Relaxed point defects in V2Mo3O14 (P21/m)

Each is one defect in a periodic cell, named by the atoms that it adds and removes. Nearby atoms may have rearranged, and its site needn't be the most stable one. Unless it was free, the lattice is the bulk crystal's, which may come from another functional.

One interstitial Cu atom (CuMo24O112V16, net moment 0.4 μB), relaxed in r2SCAN with the lattice free:
153
Lattice="-8.2265 0.0021 -0.0539 4.1037 -0.0029 -7.3983 -12.3321 -33.635 -0.0893" pbc="T T T"
Mo -12.691 -25.327 -6.7
Mo -8.567 -25.271 -6.671
O -14.356 -32.557 -6.591
V -12.778 -32.559 -6.594
O -10.209 -32.475 -6.564
V -8.63 -32.531 -6.567
O -12.38 -30.85 -6.575
O -12.268 -27.117 -6.557
O -6.162 -25.361 -6.604
O -10.262 -25.159 -6.634
O -12.409 -23.389 -6.593
O -8.108 -23.352 -6.561
V -8.69 -17.938 -6.565
O -10.283 -17.846 -6.562
O -8.076 -15.934 -6.564
O -8.259 -12.373 -6.639
O -4.178 -12.357 -6.608
O -4.144 -4.945 -6.613
O -0.031 -4.938 -6.587
O -8.166 -30.838 -6.548
Mo -11.98 -29.007 -6.455
O -10.283 -29.031 -6.491
O -14.41 -28.878 -6.525
O -8.318 -27.105 -6.534
O -10.283 -21.66 -6.478
O -4.036 -19.669 -6.506
O -8.329 -19.594 -6.526
O -6.003 -17.963 -6.537
V -4.385 -18.031 -6.534
Cu -6.122 -15.769 -6.545
O -4.173 -15.819 -6.527
O -4.099 -8.193 -6.473
O -4.078 -0.802 -6.517
O 0.062 -0.803 -6.491
Mo -7.88 -28.965 -6.428
Mo -11.983 -21.639 -6.424
Mo -7.873 -21.555 -6.398
O -6.176 -21.438 -6.445
O 0.017 -8.172 -6.447
O -8.205 -10.241 -4.973
Mo -4.493 -12.057 -4.879
Mo -8.602 -12.017 -4.921
O -4.206 -10.25 -4.922
Mo -4.477 -4.718 -4.869
O -12.345 -25.208 -4.767
O -10.262 -15.613 -4.761
O -6.194 -12.135 -4.791
O -2.077 -11.991 -4.805
O -6.177 -4.785 -4.806
O -2.069 -4.712 -4.79
Mo -0.369 -4.697 -4.845
O -4.169 -2.892 -4.845
O -0.006 -2.885 -4.818
O -16.478 -32.903 -4.745
O -12.376 -32.905 -4.72
O -12.331 -29.012 -4.674
O -8.215 -25.206 -4.742
O -12.317 -21.499 -4.666
O -8.317 -17.517 -4.695
O -4.088 -17.521 -4.706
O -6.275 -15.57 -4.659
O -8.212 -29.005 -4.645
O -8.227 -21.454 -4.637
V -3.623 -15.605 -4.642
O -2.069 -8.459 -4.568
O -6.176 -8.351 -4.577
V -3.707 -1.158 -4.645
O -2.131 -1.233 -4.639
O 2.003 -1.194 -4.599
V 0.427 -1.145 -4.61
V -7.93 -15.597 -4.536
O -8.305 -13.929 -4.53
O -4.05 -13.936 -4.525
Mo -7.877 -8.357 -4.514
Mo -3.768 -8.388 -4.486
O -4.066 -6.575 -4.445
O -0.033 -6.567 -4.417
Mo -12.68 -25.278 -2.985
Mo -8.567 -25.282 -2.963
V -16.875 -32.55 -2.907
V -12.76 -32.55 -2.874
O -18.455 -32.535 -2.912
O -14.339 -32.532 -2.875
O -16.46 -30.848 -2.871
O -16.456 -27.11 -2.908
O -12.349 -27.108 -2.88
O -10.265 -25.256 -2.93
O -14.377 -25.247 -2.938
O -12.34 -19.641 -2.895
V -12.738 -17.98 -2.899
O -6.095 -17.956 -2.892
O -12.262 -16.018 -2.9
O -8.27 -11.911 -2.93
O -4.153 -11.908 -2.884
O -8.256 -4.539 -2.929
O -4.141 -4.537 -2.899
O -12.342 -30.85 -2.843
Mo -16.104 -28.978 -2.77
O -14.406 -28.962 -2.809
O -10.294 -28.956 -2.785
O -12.311 -23.365 -2.827
O -8.206 -23.369 -2.823
O -14.394 -21.551 -2.799
O -8.22 -19.642 -2.822
O -10.199 -17.955 -2.782
V -8.616 -17.982 -2.829
O -8.144 -16.009 -2.804
O -8.209 -8.694 -2.792
O -4.091 -8.694 -2.754
O -4.081 -0.877 -2.805
O 0.032 -0.879 -2.782
Mo -11.991 -28.977 -2.745
Mo -11.981 -21.57 -2.703
Mo -7.867 -21.576 -2.683
O -10.281 -21.542 -2.746
O -12.397 -13.939 -1.22
O -8.145 -13.942 -1.164
Mo -8.598 -12.026 -1.177
O -8.17 -6.591 -1.236
O -4.151 -6.583 -1.213
Mo -8.586 -4.697 -1.186
Mo -4.479 -4.673 -1.157
O -16.454 -25.251 -1.081
O -12.324 -25.238 -1.051
V -12.029 -15.597 -1.145
O -10.298 -12.13 -1.125
O -6.185 -11.981 -1.071
Mo -4.484 -11.982 -1.132
O -2.058 -4.784 -1.066
O -6.179 -4.695 -1.088
O -16.49 -32.905 -1.047
O -12.363 -32.906 -1.023
O -16.437 -28.982 -0.983
O -12.326 -28.977 -0.961
O -12.427 -17.534 -1.02
O -8.186 -17.525 -0.954
O -10.372 -15.578 -1.039
V -7.723 -15.601 -0.982
O -6.238 -1.231 -0.964
O -8.199 -21.461 -0.919
O -12.336 -21.414 -0.945
O -6.137 -15.614 -0.91
O -6.176 -8.458 -0.875
O -10.283 -8.335 -0.914
O -8.277 -2.892 -0.859
V -7.814 -1.161 -0.944
O -2.1 -1.184 -0.949
V -3.677 -1.146 -0.925
O -8.317 -10.268 -0.762
Mo -7.876 -8.359 -0.819
Mo -3.757 -8.325 -0.794
O -4.103 -2.883 -0.831
O -4.082 -10.259 -0.713
